Relaxed point defects in LiKTe (P4/nmm)

Each is one defect in a periodic cell, named by the atoms that it adds and removes. Nearby atoms may have rearranged, and its site needn't be the most stable one. Unless it was free, the lattice is the bulk crystal's, which may come from another functional.

Li in place of one Te atom (K16Li17Te15, charge +3), relaxed in r2SCAN:
48
Lattice="0 9.675 -7.714 9.675 0 -7.714 -9.675 0 -7.714" pbc="T T T"
K -1.325 8.352 -20.491
K 1.215 6.115 -18.024
Te -1.233 8.435 -16.958
Te 3.662 8.441 -16.955
Te -6.206 8.629 -16.752
Te -1.018 3.443 -16.73
Li 1.217 4.172 -15.504
Li -3.674 3.635 -15.351
Li -6.035 6.002 -15.359
Li -1.211 6.096 -15.352
Li 3.634 6.097 -15.357
Li 1.211 8.429 -15.423
Li -3.58 8.46 -15.359
Li 6.001 8.463 -15.348
Te -3.626 6.047 -13.883
Te 6.046 6.042 -13.884
Te 1.21 6.098 -13.767
K -6.047 3.637 -12.782
K -1.326 3.749 -12.77
K 3.751 3.753 -12.781
K -5.924 8.344 -12.773
K -1.205 8.477 -12.779
K 3.632 8.462 -12.782
K -3.56 1.211 -10.298
K 5.983 1.207 -10.314
K 1.212 5.984 -10.303
K -3.627 6.047 -10.213
K 6.049 6.05 -10.227
K 1.212 1.211 -10.033
Te -1.233 3.659 -9.24
Te 3.664 3.656 -9.243
Te -6.22 3.458 -9.018
Te -1.017 8.665 -9.013
Li -8.575 1.223 -8.252
Li -5.537 1.203 -7.797
Li 7.896 1.216 -7.788
Li 1.23 7.934 -7.791
Li -1.249 1.208 -7.712
Li 3.668 1.212 -7.709
Li 1.215 3.67 -7.71
Li -3.581 3.632 -7.644
Li -1.206 6.004 -7.636
Te 1.209 1.213 -6.393
Te -3.592 1.21 -6.069
Te 1.219 6 -6.054
Te 5.987 1.212 -6.043
K -1.203 3.622 -5.069
K 1.263 1.204 -3.171

Li in place of one Te atom (K16Li17Te15, charge -1, atomic moments summing to 0.6 μB), relaxed in r2SCAN:
48
Lattice="0 9.675 -7.714 9.675 0 -7.714 -9.675 0 -7.714" pbc="T T T"
K -1.167 8.517 -20.553
K 1.211 6.092 -18.044
Te -1.261 3.684 -17.109
Te -5.991 8.412 -17.11
Te 3.654 8.441 -16.873
Te -1.22 8.451 -16.926
Li -1.178 1.312 -15.505
Li 1.109 3.595 -15.509
Li -8.363 8.502 -15.509
Li -3.602 3.642 -15.447
Li -1.22 6.021 -15.446
Li 3.622 6.016 -15.416
Li -6.033 6.076 -15.446
Li 1.205 8.448 -15.408
Li -3.652 8.457 -15.446
Li 6.078 8.475 -15.417
Te -3.627 6.049 -13.884
Te 1.196 6.044 -13.918
Te 6.048 6.048 -13.886
Li 1.21 1.211 -13.679
K -6.042 3.636 -12.857
K -1.213 8.463 -12.857
K 3.632 8.463 -12.911
K 3.586 3.58 -12.838
K -1.245 3.661 -12.759
K -6.01 8.438 -12.76
K -3.58 1.211 -10.329
K 6.002 1.211 -10.33
K -3.627 6.049 -10.27
K 1.21 6.005 -10.328
K 6.049 6.049 -10.348
K 1.211 1.211 -10.132
Te -6.045 3.634 -9.283
Te -1.212 8.463 -9.284
Te 3.641 3.642 -9.212
Te -1.231 3.658 -9.16
Li -6.076 1.11 -7.791
Li -1.224 1.206 -7.695
Li 3.645 1.216 -7.694
Li -3.657 3.622 -7.704
Li 1.216 3.649 -7.694
Li -1.201 6.082 -7.703
Te -3.622 1.199 -6.206
Te 1.21 1.213 -6.178
Te 6.042 1.224 -6.206
Te 1.224 6.052 -6.204
K -1.212 3.635 -5.197
K 1.212 1.212 -2.583

Li in place of one Te atom (K16Li17Te15, charge -3), relaxed in r2SCAN:
48
Lattice="0 9.675 -7.714 9.675 0 -7.714 -9.675 0 -7.714" pbc="T T T"
K -1.08 8.606 -20.547
K 1.198 6.133 -18.067
Te -1.266 3.683 -17.188
Te -5.986 8.407 -17.196
Te -1.257 8.415 -16.854
Te 3.682 8.41 -16.817
Li -1.072 1.339 -15.524
Li 1.078 3.481 -15.526
Li -8.331 8.61 -15.529
Li -3.541 3.637 -15.433
Li -1.219 5.957 -15.434
Li 3.625 5.989 -15.412
Li -6.037 6.137 -15.434
Li 1.21 8.44 -15.42
Li -3.715 8.457 -15.435
Li 6.1 8.469 -15.412
Te -3.629 6.049 -13.88
Te 6.047 6.048 -13.88
Te 1.198 6.051 -13.949
Li 1.21 1.209 -13.658
K 3.637 8.453 -12.97
K -6.031 3.646 -12.903
K -1.226 8.448 -12.904
K 3.495 3.491 -12.832
K -1.196 3.611 -12.704
K -6.061 8.487 -12.703
K -3.534 1.2 -10.356
K 5.957 1.219 -10.356
K 1.219 5.956 -10.356
K 6.05 6.044 -10.372
K -3.627 6.046 -10.289
K 1.21 1.211 -10.131
Te -6.029 3.639 -9.324
Te -1.227 8.452 -9.323
Te -1.264 3.685 -9.096
Te 3.673 3.678 -9.137
Li -6.182 1.077 -7.813
Li -1.231 1.211 -7.703
Li 3.648 1.208 -7.706
Li -3.685 3.623 -7.695
Li 1.208 3.657 -7.701
Li -1.205 6.107 -7.695
Te -3.617 1.199 -6.234
Te 1.209 1.21 -6.2
Te 6.029 1.217 -6.236
Te 1.22 6.049 -6.233
K -1.22 3.641 -5.253
K 1.21 1.208 -2.655

Li in place of one Te atom (K16Li17Te15, charge +2, atomic moments summing to 0.2 μB), loosely relaxed in r2SCAN:
48
Lattice="0 9.675 -7.714 9.675 0 -7.714 -9.675 0 -7.714" pbc="T T T"
K -1.25 8.428 -20.547
K 1.213 6.101 -18.023
Te -1.225 8.45 -16.967
Te 3.645 8.448 -16.958
Te -1.089 3.515 -16.804
Te -6.163 8.585 -16.801
Li 1.203 4.079 -15.477
Li -3.673 3.64 -15.369
Li -6.036 6.003 -15.369
Li -1.219 6.093 -15.369
Li 3.636 6.091 -15.364
Li -3.582 8.458 -15.368
Li 1.207 8.457 -15.431
Li 6.004 8.462 -15.365
Te -3.626 6.05 -13.864
Te 6.05 6.051 -13.865
Te 1.207 6.118 -13.804
K -6.047 3.629 -12.775
K -1.255 3.675 -12.821
K 3.668 3.669 -12.832
K -6.001 8.423 -12.821
K -1.208 8.469 -12.772
K 3.627 8.472 -12.78
K -3.574 1.213 -10.311
K 5.995 1.21 -10.304
K 1.211 5.997 -10.304
K 6.048 6.048 -10.251
K 1.211 1.212 -10.181
K -3.627 6.049 -10.236
Te 3.643 3.646 -9.255
Te -1.227 3.647 -9.243
Te -6.173 3.504 -9.074
Te -1.083 8.59 -9.074
Li -8.463 1.21 -7.774
Li -5.595 1.204 -7.763
Li 8.017 1.22 -7.763
Li 1.219 8.018 -7.761
Li -1.219 1.207 -7.718
Li 3.64 1.214 -7.718
Li 1.214 3.641 -7.717
Li -1.214 6.005 -7.651
Li -3.584 3.638 -7.65
Te 1.211 1.211 -6.336
Te -3.555 1.209 -6.09
Te 5.978 1.213 -6.085
Te 1.212 5.98 -6.087
K -1.205 3.628 -5.066
K 1.21 1.212 -2.947

Li in place of one Te atom (K16Li17Te15, charge -2, atomic moments summing to 1 μB), relaxed in r2SCAN:
48
Lattice="0 9.675 -7.714 9.675 0 -7.714 -9.675 0 -7.714" pbc="T T T"
K -1.198 8.477 -20.516
K 1.204 6.097 -18.062
Te -1.247 3.667 -17.083
Te -6.008 8.426 -17.084
Te -1.236 8.438 -16.898
Te 3.645 8.451 -16.908
Li 3.62 6.018 -15.452
Li 6.077 8.474 -15.451
Li -1.105 1.2 -15.433
Li 1.219 3.523 -15.433
Li -3.588 3.623 -15.437
Li -1.205 6.008 -15.438
Li -6.051 6.085 -15.44
Li -3.667 8.47 -15.439
Li 1.205 8.467 -15.434
Li -8.476 8.571 -15.435
Te -3.628 6.047 -13.897
Te 6.047 6.048 -13.91
Te 1.214 6.094 -13.941
Li 1.208 1.21 -13.61
K -6.043 3.633 -12.908
K -1.214 8.462 -12.908
K 3.629 8.466 -12.915
K -1.177 3.599 -12.805
K 3.614 3.619 -12.802
K -6.08 8.496 -12.808
K -3.578 1.204 -10.347
K 5.999 1.215 -10.347
K -3.628 6.046 -10.323
K 1.215 5.995 -10.346
K 6.049 6.046 -10.334
K 1.209 1.209 -10.241
Te -6.014 3.662 -9.36
Te -1.244 8.43 -9.361
Te -1.225 3.643 -9.191
Te 3.658 3.653 -9.184
Li -6.153 1.219 -7.72
Li -1.211 1.204 -7.718
Li 3.629 1.214 -7.719
Li -3.659 3.62 -7.736
Li 1.215 3.629 -7.719
Li -1.202 6.076 -7.738
Te -3.586 1.214 -6.225
Te 1.21 1.211 -6.199
Te 6.002 1.204 -6.226
Te 1.204 6.003 -6.227
K -1.209 3.628 -5.202
K 1.21 1.209 -2.562

One Te vacancy (K38Li38Te37, charge +2), relaxed in r2SCAN:
113
Lattice="-9.675 9.675 -7.714 0 -14.5125 -7.714 -4.8375 -4.8375 15.4279" pbc="T T T"
K -8.464 1.215 -10.251
K -8.466 -3.626 -9.993
Te -10.878 -6.041 -9.254
Te -6.051 -6.036 -9.251
Li -1.599 -13.302 -7.954
Li -3.663 -10.859 -7.696
Li -6.057 -8.462 -7.711
Li -8.468 -6.072 -7.673
Li -3.628 -6.029 -7.706
Li -10.913 -3.627 -7.673
Li -6.016 -3.624 -7.665
Li -8.468 -1.173 -7.665
Li -8.467 3.626 -7.706
Te -8.465 -8.464 -6.189
Te -3.649 -8.446 -6.183
Te -8.473 -3.627 -6.182
Te -3.624 -3.624 -6.165
Te -8.466 1.228 -6.169
Te -8.466 6.099 -6.123
K -6.053 -10.888 -5.12
K -1.344 -10.75 -5.072
K -10.892 -6.054 -5.128
K -6.035 -6.033 -5.117
K -10.881 -1.185 -5.113
K -6.052 -1.212 -5.118
K -10.904 3.612 -5.1
K -6.045 3.623 -5.122
K -13.304 -8.468 -2.69
K -8.361 -8.469 -2.685
K -3.733 1.21 -2.692
K -3.637 -8.451 -2.558
K -8.452 -3.608 -2.583
K -3.641 -3.643 -2.578
K -8.475 1.215 -2.578
K -3.64 -13.303 -2.539
K -8.469 6.032 -2.539
Te -6.067 -10.878 -1.521
Te -1.209 -10.884 -1.532
Te -10.919 -10.848 -1.481
Te -10.925 -6.088 -1.476
Te -6.07 -6.053 -1.522
Te -1.206 -6.03 -1.52
Te -10.887 -1.228 -1.514
Te -6.027 -1.199 -1.52
Te -1.17 -1.17 -1.478
Te -10.882 3.624 -1.519
Te -6.026 3.626 -1.52
Li -10.494 -8.469 -0.239
Li -13.307 -5.655 -0.239
Li -3.635 -15.727 -0.003
Li -6.038 -13.314 -0.005
Li -8.429 -10.914 0.015
Li -3.636 -10.881 0.012
Li -6.043 -8.465 0.003
Li -1.213 -8.457 0.018
Li -3.637 -6.062 0.005
Li -8.43 -6.023 0.017
Li -1.234 -3.665 0.016
Li -10.859 -3.593 0.016
Li -6.045 -3.627 -0.007
Li -8.456 -1.192 0.003
Li -3.663 -1.233 0.017
Li -10.875 1.211 0.003
Li -6.05 1.212 0.002
Li -8.468 3.621 0.007
Li -10.885 6.037 -0.001
Te -8.447 -13.323 1.535
Te -3.629 -13.306 1.525
Te -3.641 -8.472 1.529
Te -8.448 -3.616 1.524
Te -3.643 -3.646 1.523
Te -13.299 1.189 1.522
Te -8.445 1.212 1.54
Te -8.518 -8.468 1.588
Te -13.304 -3.681 1.596
Te -3.571 1.211 1.591
K -6.047 -15.73 2.568
K -10.752 -11.018 2.638
K -6.044 -10.882 2.593
K -6.031 -6.038 2.612
K -10.75 -5.913 2.64
K -1.345 -1.346 2.639
K -10.856 -1.203 2.586
K -6.057 -1.22 2.605
K -10.884 3.618 2.566
K -3.628 -13.195 5.029
K -13.304 1.102 5.025
K -3.629 -8.453 5.136
K -8.446 1.192 5.128
K -8.46 -13.305 5.15
K -8.451 -8.46 5.175
K -3.647 -3.651 5.151
K -8.443 -3.614 5.152
Te -6.011 -15.761 6.23
Te -6.044 -10.903 6.194
Te -10.893 -6.051 6.182
Te -6.052 -6.054 6.194
Te -10.89 -1.19 6.189
Te -6.041 -1.21 6.184
Li -13.301 3.237 7.475
Li -6.072 -13.267 7.73
Li -3.628 -10.882 7.713
Li -6.047 -8.464 7.721
Li -3.629 -6.055 7.708
Li -8.458 -6.05 7.723
Li -10.886 -3.621 7.724
Li -6.046 -3.632 7.707
Li -8.455 -1.222 7.706
Li -10.857 1.172 7.728
Te -8.469 -3.632 9.227
Te -3.624 -3.629 9.225
K -6.066 -10.879 10.308
K -6.041 -6.048 10.282

One interstitial Li atom (K38Li39Te38, charge +1), relaxed in r2SCAN:
115
Lattice="-9.675 9.675 -7.714 0 -14.5125 -7.714 -4.8375 -4.8375 15.4279" pbc="T T T"
K -8.518 1.187 -10.33
K -8.785 -3.621 -10.161
Te -6.043 -5.892 -9.491
Te -10.949 -6.055 -9.211
Li -6.03 -8.425 -7.78
Li -3.603 -6.025 -7.75
Li -6.046 -3.628 -7.786
Li -8.501 -1.228 -7.751
Li -8.485 3.57 -7.757
Li -3.61 -10.862 -7.716
Li -8.483 -6.028 -7.749
Li -10.98 -3.631 -7.658
Li -1.177 -13.295 -7.647
Te -8.458 1.162 -6.25
Te -8.423 -8.415 -6.226
Te -3.647 -8.417 -6.226
Te -8.466 -3.624 -6.239
Te -3.629 -3.624 -6.23
Te -8.482 5.963 -6.229
K -6.053 3.562 -5.155
K -6.031 -10.843 -5.123
K -1.21 -10.83 -5.109
K -10.881 -6.032 -5.113
K -6.044 -6.009 -5.089
K -10.903 -1.205 -5.132
K -6.051 -1.234 -5.11
K -10.896 3.599 -5.131
K -3.678 -13.294 -2.573
K -13.269 -8.467 -2.581
K -8.495 -8.458 -2.617
K -3.689 -8.452 -2.586
K -8.455 -3.602 -2.584
K -3.62 -3.614 -2.575
K -8.434 1.242 -2.618
K -3.584 1.221 -2.588
K -8.479 6.066 -2.616
Te -10.85 -1.16 -1.551
Te -6.014 3.662 -1.563
Te -10.881 -10.89 -1.468
Te -6.104 -10.86 -1.476
Te -1.3 -10.868 -1.497
Te -6.086 -6.058 -1.483
Te -1.244 -6.062 -1.543
Te -10.873 -6.045 -1.468
Te -6.01 -1.18 -1.544
Te -1.171 -1.184 -1.478
Te -10.858 3.649 -1.532
Li -10.863 -3.534 -0.051
Li -3.664 -15.733 0.029
Li -6.063 -13.332 0.007
Li -8.486 -10.914 0.038
Li -3.694 -10.877 0.04
Li -1.259 -8.466 -0.003
Li -13.281 -6.022 0.047
Li -8.472 -6.017 0.037
Li -3.652 -6.046 0.017
Li -6.028 -3.594 -0.006
Li -1.223 -3.65 -0.003
Li -13.253 -1.158 0.004
Li -3.606 -1.187 0.014
Li -8.425 -1.142 -0.025
Li -6.01 1.25 -0.008
Li -10.839 1.252 -0.003
Li -8.432 3.662 -0.021
Li -10.884 6.055 0.009
Li -10.878 -8.466 0.08
Li -6.091 -8.46 0.065
Te -8.458 -13.39 1.499
Te -13.303 -3.56 1.511
Te -3.624 -3.62 1.527
Te -8.432 -3.55 1.492
Te -8.426 1.257 1.527
Te -3.671 -13.309 1.563
Te -3.673 -8.459 1.556
Te -13.254 1.237 1.558
Te -3.599 1.243 1.551
Te -13.156 -8.466 1.774
Te -8.608 -8.467 1.781
K -10.891 -11.205 2.44
K -10.866 -5.732 2.442
K -6.059 -15.762 2.615
K -6.08 -10.912 2.621
K -6.054 -6.001 2.613
K -10.847 -1.165 2.571
K -6.016 -1.172 2.58
K -1.204 -1.236 2.608
K -10.84 3.648 2.605
Li -10.886 -8.466 3.859
K -8.411 -13.296 5.107
K -3.6 -13.298 5.146
K -3.593 -8.438 5.135
K -8.425 -3.65 5.087
K -3.617 -3.626 5.114
K -13.311 1.199 5.14
K -8.462 1.199 5.122
K -8.154 -8.455 5.269
Te -10.89 -6.195 5.939
Te -10.889 -1.273 6.141
Te -5.998 -15.74 6.239
Te -5.977 -10.886 6.21
Te -5.978 -6.023 6.22
Te -6.047 -1.22 6.178
Li -10.887 -3.682 7.641
Li -6.029 -13.282 7.718
Li -8.439 -6.062 7.686
Li -3.577 -6.024 7.746
Li -6.028 -3.629 7.723
Li -8.465 -1.27 7.675
Li -10.884 1.103 7.656
Li -5.955 -8.45 7.771
Li -13.293 3.602 7.753
Te -8.49 -3.676 9.2
Te -3.617 -3.624 9.28
K -6.042 -10.859 10.298
K -6.035 -6.047 10.325

One Li vacancy (K38Li37Te38, charge -1), relaxed in r2SCAN:
113
Lattice="-9.675 9.675 -7.714 0 -14.5125 -7.714 -4.8375 -4.8375 15.4279" pbc="T T T"
K -8.477 -3.634 -10.328
K -8.446 1.181 -10.336
Te -6.049 -6.046 -9.279
Te -10.888 -6.056 -9.235
Li -1.245 -13.302 -7.689
Li -3.64 -10.88 -7.711
Li -6.059 -8.454 -7.715
Li -8.458 -6.055 -7.716
Li -3.643 -6.044 -7.725
Li -10.879 -3.631 -7.717
Li -6.043 -3.634 -7.744
Li -8.45 -1.214 -7.734
Li -10.867 1.206 -7.715
Li -8.458 3.618 -7.721
Te -3.641 -8.457 -6.177
Te -8.453 -3.625 -6.203
Te -3.631 -3.627 -6.18
Te -8.451 1.198 -6.18
Te -8.469 6.029 -6.183
Te -8.47 -8.462 -6.149
K -6.075 -10.862 -5.099
K -1.228 -10.881 -5.125
K -6.067 -6.058 -5.105
K -10.878 -6.034 -5.101
K -10.871 -1.221 -5.129
K -6.043 -1.217 -5.132
K -10.872 3.628 -5.127
K -6.044 3.633 -5.133
K -3.621 -13.307 -2.579
K -3.637 -8.466 -2.586
K -8.462 -3.612 -2.594
K -3.626 -3.628 -2.585
K -8.466 1.222 -2.584
K -3.62 1.213 -2.585
K -8.451 6.069 -2.611
K -13.138 -8.465 -2.377
K -8.629 -8.464 -2.376
Te -10.882 -11.025 -1.556
Te -10.884 -5.905 -1.56
Te -6.032 -10.889 -1.535
Te -1.206 -10.879 -1.527
Te -1.206 -6.057 -1.54
Te -6.031 -6.039 -1.536
Te -10.886 -1.159 -1.536
Te -6.049 -1.204 -1.541
Te -1.224 -1.216 -1.536
Te -10.884 3.645 -1.528
Te -6.059 3.635 -1.538
Li -3.625 -15.734 0.019
Li -6.048 -13.302 0.001
Li -8.474 -10.876 0
Li -3.624 -10.882 0.002
Li -6.01 -8.466 0.023
Li -13.295 -6.057 -0.001
Li -8.475 -6.057 -0.001
Li -3.623 -6.049 0.001
Li -10.886 -3.594 -0.025
Li -6.053 -3.632 -0.002
Li -1.203 -3.625 -0.002
Li -8.47 -1.204 -0.004
Li -3.632 -1.204 0.001
Li -10.887 1.225 0.001
Li -6.06 1.216 0.001
Li -8.469 3.644 0.013
Li -10.882 6.051 0.029
Te -8.453 -13.324 1.535
Te -3.622 -13.304 1.526
Te -3.576 -8.463 1.537
Te -13.308 -3.613 1.533
Te -8.46 -3.614 1.532
Te -3.629 -3.625 1.538
Te -13.309 1.209 1.527
Te -8.47 1.212 1.525
Te -3.682 1.214 1.537
Te -13.444 -8.466 1.56
Te -8.323 -8.466 1.556
K -10.882 -10.721 2.375
K -10.884 -6.214 2.374
K -6.031 -15.739 2.611
K -6.031 -10.888 2.59
K -6.031 -6.045 2.592
K -10.886 -1.212 2.588
K -6.057 -1.211 2.589
K -1.225 -1.211 2.593
K -10.885 3.617 2.62
K -8.485 -13.285 5.104
K -3.632 -13.288 5.124
K -8.452 -8.466 5.096
K -3.636 -8.454 5.128
K -8.476 -3.656 5.1
K -3.622 -3.628 5.132
K -13.303 1.194 5.122
K -8.459 1.192 5.125
Te -10.878 -6.064 6.142
Te -6.069 -15.713 6.18
Te -6.052 -10.88 6.188
Te -6.038 -6.038 6.197
Te -10.881 -1.26 6.178
Te -6.041 -1.222 6.184
Li -6.048 -13.306 7.712
Li -3.629 -10.881 7.712
Li -6.049 -8.462 7.715
Li -8.471 -6.051 7.704
Li -3.625 -6.034 7.736
Li -10.879 -3.652 7.696
Li -6.038 -3.629 7.731
Li -8.464 -1.22 7.713
Li -10.879 1.173 7.689
Li -13.295 3.639 7.714
Te -8.467 -3.639 9.251
Te -3.622 -3.628 9.29
K -6.052 -10.885 10.292
K -6.032 -6.033 10.325

One K vacancy (K37Li38Te38, charge -1), relaxed in r2SCAN:
113
Lattice="-9.675 9.675 -7.714 0 -14.5125 -7.714 -4.8375 -4.8375 15.4279" pbc="T T T"
K -8.471 1.182 -10.281
Te -10.927 -6.087 -9.222
Te -6.004 -6.091 -9.215
Li -1.21 -13.304 -7.753
Li -8.467 -5.938 -7.844
Li -10.776 -3.626 -7.845
Li -6.16 -3.628 -7.846
Li -8.467 -1.318 -7.845
Li -3.61 -10.886 -7.697
Li -6.028 -8.466 -7.711
Li -3.632 -6.068 -7.709
Li -8.469 3.628 -7.711
Te -8.463 -8.468 -6.202
Te -3.605 -8.491 -6.152
Te -3.633 -3.633 -6.197
Te -8.465 1.21 -6.192
Te -8.465 6.059 -6.182
Te -8.466 -3.627 -6.148
K -10.874 -6.035 -5.186
K -6.06 -6.038 -5.176
K -10.874 -1.221 -5.179
K -6.06 -1.222 -5.175
K -6.041 -10.883 -5.125
K -10.878 3.632 -5.126
K -6.054 3.636 -5.122
K -1.109 -10.985 -5.044
K -3.601 -13.296 -2.564
K -13.306 -8.466 -2.561
K -8.464 -8.454 -2.606
K -3.628 -8.464 -2.583
K -8.462 -3.625 -2.587
K -3.642 -3.63 -2.598
K -8.464 1.199 -2.594
K -3.633 1.208 -2.588
K -8.462 6.076 -2.565
Te -10.87 -10.896 -1.574
Te -10.868 -6.031 -1.579
Te -1.231 -1.228 -1.568
Te -6.06 -10.876 -1.528
Te -1.253 -10.84 -1.505
Te -6.048 -6.042 -1.528
Te -1.215 -6.035 -1.527
Te -10.884 -1.211 -1.535
Te -6.051 -1.214 -1.529
Te -10.886 3.616 -1.533
Te -6.049 3.615 -1.528
Li -3.624 -15.729 -0.001
Li -6.051 -13.293 0.005
Li -8.487 -10.878 0.014
Li -3.627 -10.871 -0.003
Li -10.883 -8.464 -0.044
Li -6.056 -8.46 0.008
Li -1.219 -8.468 -0.001
Li -13.302 -6.046 -0.042
Li -8.487 -6.047 0.013
Li -3.63 -6.035 0.014
Li -10.888 -3.648 0.01
Li -6.047 -3.627 0.016
Li -1.213 -3.609 0.014
Li -13.304 -1.222 0.003
Li -8.47 -1.217 0.007
Li -3.614 -1.211 0.016
Li -10.883 1.204 -0.001
Li -6.043 1.206 0.005
Li -8.465 3.63 -0.004
Li -10.895 6.052 -0.004
Te -13.301 -8.465 1.375
Te -8.482 -13.286 1.546
Te -3.631 -13.297 1.513
Te -8.478 -8.462 1.535
Te -13.301 -3.639 1.535
Te -8.48 -3.635 1.548
Te -13.302 1.199 1.536
Te -8.465 1.202 1.543
Te -3.621 1.208 1.534
Te -3.641 -8.452 1.557
Te -3.621 -3.613 1.553
K -6.041 -15.713 2.58
K -6.055 -10.882 2.59
K -6.061 -6.044 2.599
K -10.892 -1.219 2.596
K -6.04 -1.206 2.596
K -10.885 3.634 2.572
K -10.986 -10.783 2.671
K -10.988 -6.149 2.669
K -1.109 -1.11 2.668
K -8.474 -13.3 5.122
K -3.62 -13.301 5.11
K -8.497 -8.471 5.149
K -3.631 -8.473 5.135
K -8.474 -3.628 5.134
K -3.623 -3.625 5.129
K -13.305 1.208 5.126
K -8.463 1.211 5.132
Te -6.062 -15.706 6.147
Te -6.039 -10.89 6.185
Te -10.844 -6.003 6.205
Te -6.042 -6.048 6.189
Te -10.889 -1.198 6.188
Te -6.058 -1.206 6.191
Li -6.045 -13.325 7.729
Li -6.057 -8.472 7.714
Li -8.476 -6.038 7.715
Li -3.631 -6.049 7.719
Li -10.878 -3.63 7.714
Li -6.05 -3.626 7.725
Li -8.472 -1.197 7.728
Li -10.886 1.232 7.728
Li -13.304 3.628 7.674
Te -8.462 -3.613 9.267
Te -3.641 -3.642 9.266
K -6.054 -10.896 10.304
K -6.058 -6.053 10.291
